Relaxed crystal structures

Lu2CdS4 (Fd-3m), relaxed in PBE:
{"group": "Fd-3m", "origin": 2, "cell": {"a": 11.127}, "sites": [["Lu", "16c", 0, 0, 0], ["Cd", "8b", 0.375, 0.375, 0.375], ["S", "32e", 0.2416, 0.2416, 0.2416]]}

LuBS3 (Pna21), relaxed in PBE:
{"group": "Pna2_1", "cell": {"a": 7.024, "b": 6.154, "c": 8.672}, "sites": [["Lu", "4a", 0.3759, 0.05, 0], ["B", "4a", 0.3598, 0.6045, 0.1666], ["S", "4a", 0.5137, 0.6394, 0.0015], ["S", "4a", 0.2085, 0.364, 0.1921], ["S", "4a", 0.3266, 0.8232, 0.3071]]}

LuCuS2 (P21/c), relaxed in PBE:
{"group": "P2_1/c", "cell": {"a": 6.306, "b": 6.911, "c": 6.681, "beta": 96.83}, "sites": [["Lu", "4e", 0.3045, 0.0465, 0.1984], ["Cu", "4e", 0.0866, 0.659, 0.0505], ["S", "4e", 0.0921, 0.386, 0.2828], ["S", "4e", 0.5659, 0.273, -0.0044]]}

Lu4Cu6S9 (C2/m), relaxed in PBE:
{"group": "C2/m", "cell": {"a": 6.614, "b": 11.634, "c": 9.661, "beta": 103.35}, "sites": [["Lu", "8j", 0.3859, 0.3372, 0.1666], ["Cu", "4i", 0.1302, 0, 0.4111], ["Cu", "8j", 0.1423, 0.3296, 0.4129], ["S", "2a", 0, 0, 0], ["S", "4g", 0, 0.3192, 0], ["S", "4i", 0.7698, 0, 0.3304], ["S", "8j", 0.7765, 0.3336, 0.3294]]}

CdBe4S5 (I-4), relaxed in PBE:
{"group": "I-4", "cell": {"a": 7.993, "c": 5.108}, "sites": [["Cd", "2a", 0, 0, 0], ["Be", "8g", 0.1926, 0.4016, 1.0036], ["S", "8g", 0.115, 0.2236, 0.2903], ["S", "2d", 0, 0.5, 0.75]]}

CdBe4S5 (I-4m2), relaxed in PBE:
{"group": "I-4m2", "cell": {"a": 3.545, "c": 26.1}, "sites": [["Cd", "2a", 0, 0, 0], ["Be", "4e", 0, 0, 0.6127], ["Be", "4e", 0, 0, 0.2044], ["S", "4f", 0, 0.5, 0.0683], ["S", "4f", 0, 0.5, 0.6586], ["S", "2c", 0, 0.5, 0.25]]}

LuCu3S3 (C2/m), relaxed in PBE:
{"group": "C2/m", "cell": {"a": 6.854, "b": 11.53, "c": 6.587, "beta": 83.55}, "sites": [["Lu", "4g", 0, 0.3336, 0], ["Cu", "8j", 0.7263, 0.3465, 0.4252], ["Cu", "4i", 0.9643, 0, 0.2979], ["S", "4i", 0.3053, 0, 0.2253], ["S", "8j", 0.303, 0.3289, 0.2288]]}

CdAl2S4 (R3m), relaxed in PBE:
{"group": "R3m", "cell": {"a": 7.309, "c": 18.218}, "sites": [["Cd", "3a", 0, 0, 0], ["Al", "9b", 0.4944, 0.5056, 0.502], ["Al", "3a", 0, 0, 0.3826], ["Cd", "3a", 0, 0, 0.6236], ["S", "3a", 0, 0, 0.2464], ["S", "3a", 0, 0, 0.7618], ["S", "9b", 0.1605, 0.8395, 0.0937], ["S", "9b", 0.8468, 0.1532, 0.905]]}

CdB2S6 (P21/c), relaxed in PBE:
{"group": "P2_1/c", "cell": {"a": 6.019, "b": 10.389, "c": 5.825, "beta": 96.04}, "sites": [["Cd", "2a", 0, 0, 0], ["B", "4e", 0.419, 0.2365, 0.2195], ["S", "4e", 0.5999, 0.2018, -0.0168], ["S", "4e", 0.2972, 0.0752, 0.3242], ["S", "4e", 0.1585, 0.1583, 0.6076]]}
